Relaxed crystal structures

BaAuSi (P63/mmc), relaxed in r2SCAN:
{"group": "P6_3/mmc", "cell": {"a": 4.335, "c": 10.014}, "sites": [["Ba", "2a", 0, 0, 0], ["Au", "2c", "1/3", "2/3", 0.25], ["Si", "2d", "1/3", "2/3", 0.75]]}

BaYAu2Si2 (P-3m1), relaxed in r2SCAN:
{"group": "P-3m1", "cell": {"a": 4.303, "c": 8.931}, "sites": [["Y", "1a", 0, 0, 0], ["Ba", "1b", 0, 0, 0.5], ["Au", "2d", "1/3", "2/3", 0.2147], ["Si", "2d", "1/3", "2/3", 0.7798]]}

Ba2Au2SiAs (P-6m2), relaxed in r2SCAN:
{"group": "P-6m2", "cell": {"a": 4.452, "c": 9.607}, "sites": [["Ba", "2g", 0, 0, 0.2507], ["Au", "1c", "1/3", "2/3", 0], ["Si", "1e", "2/3", "1/3", 0], ["Au", "1f", "2/3", "1/3", 0.5], ["As", "1d", "1/3", "2/3", 0.5]]}

SrAuSi (P-6m2), relaxed in r2SCAN:
{"group": "P-6m2", "cell": {"a": 4.283, "c": 4.632}, "sites": [["Sr", "1a", 0, 0, 0], ["Au", "1d", "1/3", "2/3", 0.5], ["Si", "1f", "2/3", "1/3", 0.5]]}

Sr2Au2GaSi (P-6m2), relaxed in r2SCAN:
{"group": "P-6m2", "cell": {"a": 4.344, "c": 9.292}, "sites": [["Sr", "2g", 0, 0, 0.2426], ["Au", "1c", "1/3", "2/3", 0], ["Si", "1e", "2/3", "1/3", 0], ["Au", "1f", "2/3", "1/3", 0.5], ["Ga", "1d", "1/3", "2/3", 0.5]]}

CaAuSi (P63/mmc), relaxed in r2SCAN:
{"group": "P6_3/mmc", "cell": {"a": 4.236, "c": 8.465}, "sites": [["Ca", "2a", 0, 0, 0], ["Au", "2c", "1/3", "2/3", 0.25], ["Si", "2d", "1/3", "2/3", 0.75]]}

Sr2Au2GeSi (P-6m2), relaxed in r2SCAN:
{"group": "P-6m2", "cell": {"a": 4.348, "c": 9.156}, "sites": [["Sr", "2g", 0, 0, 0.2488], ["Au", "1c", "1/3", "2/3", 0], ["Si", "1e", "2/3", "1/3", 0], ["Au", "1d", "1/3", "2/3", 0.5], ["Ge", "1f", "2/3", "1/3", 0.5]]}

BaAuSi (P-6m2), relaxed in PBEsol:
{"group": "P-6m2", "cell": {"a": 4.293, "c": 4.937}, "sites": [["Ba", "1a", 0, 0, 0], ["Au", "1d", "1/3", "2/3", 0.5], ["Si", "1f", "2/3", "1/3", 0.5]]}

Sr2Au2GaSi (P-6m2), relaxed in r2SCAN:
{"group": "P-6m2", "cell": {"a": 4.428, "c": 8.791}, "sites": [["Sr", "2g", 0, 0, 0.2443], ["Au", "1c", "1/3", "2/3", 0], ["Si", "1e", "2/3", "1/3", 0], ["Au", "1d", "1/3", "2/3", 0.5], ["Ga", "1f", "2/3", "1/3", 0.5]]}
